Relaxed point defects in AsS (P21/c)

Each is one defect in a periodic cell, named by the atoms that it adds and removes. Nearby atoms may have rearranged, and its site needn't be the most stable one. Unless it was free, the lattice is the bulk crystal's, which may come from another functional.

S in place of one As atom (As31S33, charge -1), loosely relaxed in r2SCAN+rVV10:
64
Lattice="-3.9226 0 8.9225 -9.2777 0 -8.9596 0 -13.5751 0" pbc="T T T"
S -9.572 -10.516 -6.852
As -6.305 -11.808 -6.046
S -7.51 -7.598 -6.003
S -9.712 -0.106 -5.912
S -7.79 -3.97 -5.739
As -9.581 -7.228 -5.447
As -10.511 -11.697 -5.193
As -9.692 -4.694 -4.827
As -6.162 -9.044 -4.172
As -5.392 -1.875 -3.854
As -6.122 -6.616 -3.465
S -8.097 -9.783 -3.303
S -6.198 -13.48 -3.121
As -9.585 -1.705 -2.901
S -8.159 -6.52 -2.508
S -4.966 -9.974 -2.3
S -11.524 -9.813 -2.324
S -6.32 -3.086 -2.213
S -9.707 -13.202 -2.014
S -3.119 -13.256 -1.944
As -1.665 -8.456 -1.598
As -8.25 -8.53 -1.466
S -5.042 -6.738 -1.445
S -11.665 -6.631 -1.429
As -11.793 -13.164 -1.193
As -5.203 -13.27 -1.112
S -3.265 -2.857 -0.995
S -9.891 -2.771 -0.959
As -5.787 -8.724 -0.677
As -12.467 -8.597 -0.674
As -5.322 -2.205 -0.404
As -11.935 -2.041 -0.359
As -1.312 -11.38 0.312
As -7.916 -11.324 0.356
As -7.299 -4.918 0.598
As -0.791 -4.9 0.726
S -3.362 -10.719 0.92
S -9.958 -10.658 0.97
As -8.038 -0.253 1.044
As -1.436 -0.308 1.043
S -11.758 -4.826 1.311
S -1.306 -6.974 1.441
S -8.191 -6.832 1.366
As -4.906 -5.144 1.553
S -10.115 -0.266 1.875
S -3.514 -0.313 1.882
S -6.891 -10.468 2.159
S -8.235 -3.66 2.211
S -1.651 -3.782 2.445
S -5.12 -7.142 2.555
As -3.636 -11.844 2.839
S -7.031 -0.068 3.051
As -7.215 -7.048 3.372
S -5.192 -3.96 3.45
As -7.823 -11.671 3.804
As -7.273 -4.537 4.036
As -3.24 -8.96 4.82
As -2.72 -1.861 5.127
S -5.3 -9.619 5.423
As -3.341 -6.459 5.507
S -3.509 -13.425 5.758
As -6.913 -1.713 6.013
S -5.433 -6.438 6.327
S -3.672 -2.978 6.821

S in place of one As atom (As31S33, charge -3), loosely relaxed in r2SCAN+rVV10:
64
Lattice="-3.9226 0 8.9225 -9.2777 0 -8.9596 0 -13.5751 0" pbc="T T T"
S -9.486 -10.556 -6.8
As -6.246 -11.767 -5.975
S -7.539 -7.358 -5.967
S -9.603 -0.175 -5.927
As -9.691 -7.193 -5.504
As -10.428 -11.794 -5.167
As -10.381 -4.759 -4.835
S -8.531 -3.583 -4.399
As -6.25 -8.879 -4.288
As -5.291 -1.87 -3.819
S -8.123 -9.75 -3.411
As -6.247 -6.52 -3.429
S -6.122 -13.482 -3.1
As -9.361 -1.835 -3.115
S -8.292 -6.536 -2.479
S -11.602 -9.874 -2.417
S -5.013 -9.915 -2.381
S -6.171 -3.066 -2.135
S -3.025 -13.198 -1.962
S -11.795 -6.638 -1.705
S -9.44 -12.863 -1.55
As -1.751 -8.553 -1.624
As -8.308 -8.573 -1.525
S -5.152 -6.695 -1.395
As -11.567 -13.18 -1.089
As -5.108 -13.237 -1.112
S -9.638 -2.822 -1.084
S -3.101 -2.791 -0.991
As -12.505 -8.565 -0.804
As -5.841 -8.737 -0.724
As -5.155 -2.158 -0.361
As -11.634 -2.101 -0.363
As -1.176 -11.407 0.332
As -7.986 -11.279 0.322
As -0.643 -4.971 0.564
As -7.395 -4.898 0.56
S -3.26 -10.786 0.934
As -8.085 -0.151 0.935
As -1.295 -0.346 1.014
S -9.959 -10.54 1.095
S -11.853 -4.729 1.191
S -8.282 -6.837 1.271
S -1.329 -7.059 1.398
As -4.999 -5.115 1.518
S -3.388 -0.399 1.834
S -10.109 -0.204 1.921
S -6.863 -10.435 2.181
S -1.848 -3.844 2.223
S -8.333 -3.679 2.201
S -5.209 -7.152 2.456
As -3.544 -11.949 2.829
S -7.014 -0.094 3.013
As -7.307 -7.076 3.274
S -5.27 -3.975 3.449
As -7.731 -11.693 3.799
As -7.356 -4.575 4.004
As -3.395 -9.149 4.727
As -2.566 -1.948 5.105
As -3.564 -6.628 5.277
S -5.424 -9.785 5.435
S -3.14 -13.429 5.755
As -6.795 -1.653 6.004
S -5.624 -6.591 6.192
S -3.5 -2.984 6.844

S in place of one As atom (As31S33, charge -2, atomic moments summing to 0.6 μB), relaxed in r2SCAN+rVV10:
64
Lattice="-3.9226 0 8.9225 -9.2777 0 -8.9596 0 -13.5751 0" pbc="T T T"
S -9.513 -10.536 -6.765
As -6.257 -11.806 -5.992
S -7.595 -6.992 -6.049
S -9.609 -0.159 -5.89
As -9.708 -7.068 -5.552
As -10.45 -11.784 -5.136
As -10.442 -4.678 -4.853
S -8.548 -3.597 -4.422
As -6.119 -8.916 -4.222
As -5.278 -1.873 -3.819
S -8.098 -9.685 -3.511
As -6.277 -6.486 -3.486
S -6.113 -13.488 -3.091
As -9.338 -1.834 -3.093
S -8.305 -6.509 -2.508
S -11.593 -9.903 -2.399
S -5.01 -9.843 -2.426
S -6.167 -3.072 -2.144
S -3.025 -13.204 -1.936
S -11.778 -6.676 -1.661
S -9.509 -12.956 -1.603
As -8.334 -8.558 -1.592
As -1.735 -8.589 -1.613
S -5.19 -6.669 -1.419
As -5.109 -13.256 -1.097
S -9.605 -2.897 -1.096
As -11.586 -13.244 -1.048
S -3.105 -2.796 -0.987
As -12.494 -8.608 -0.78
As -5.894 -8.677 -0.737
As -11.644 -2.304 -0.398
As -5.163 -2.175 -0.359
As -7.963 -11.302 0.34
As -1.196 -11.41 0.371
As -7.387 -4.92 0.581
As -0.68 -4.889 0.552
S -3.28 -10.783 0.951
As -1.292 -0.347 1.044
As -8.064 -0.191 0.97
S -9.958 -10.586 1.073
S -11.813 -4.635 1.174
S -8.26 -6.87 1.29
S -1.312 -6.941 1.311
As -4.991 -5.13 1.53
S -3.386 -0.401 1.856
S -10.097 -0.249 1.927
S -6.865 -10.459 2.168
S -8.324 -3.708 2.227
S -1.834 -3.745 2.172
S -5.186 -7.166 2.474
As -3.559 -11.957 2.847
S -7.002 -0.095 3.02
As -7.28 -7.099 3.294
S -5.256 -3.991 3.459
As -7.748 -11.703 3.8
As -7.337 -4.598 4.027
As -3.379 -9.157 4.747
As -2.539 -1.929 5.109
As -3.553 -6.645 5.321
S -5.407 -9.806 5.438
S -3.22 -13.465 5.818
As -6.785 -1.654 6.016
S -5.611 -6.612 6.235
S -3.48 -3.103 6.765
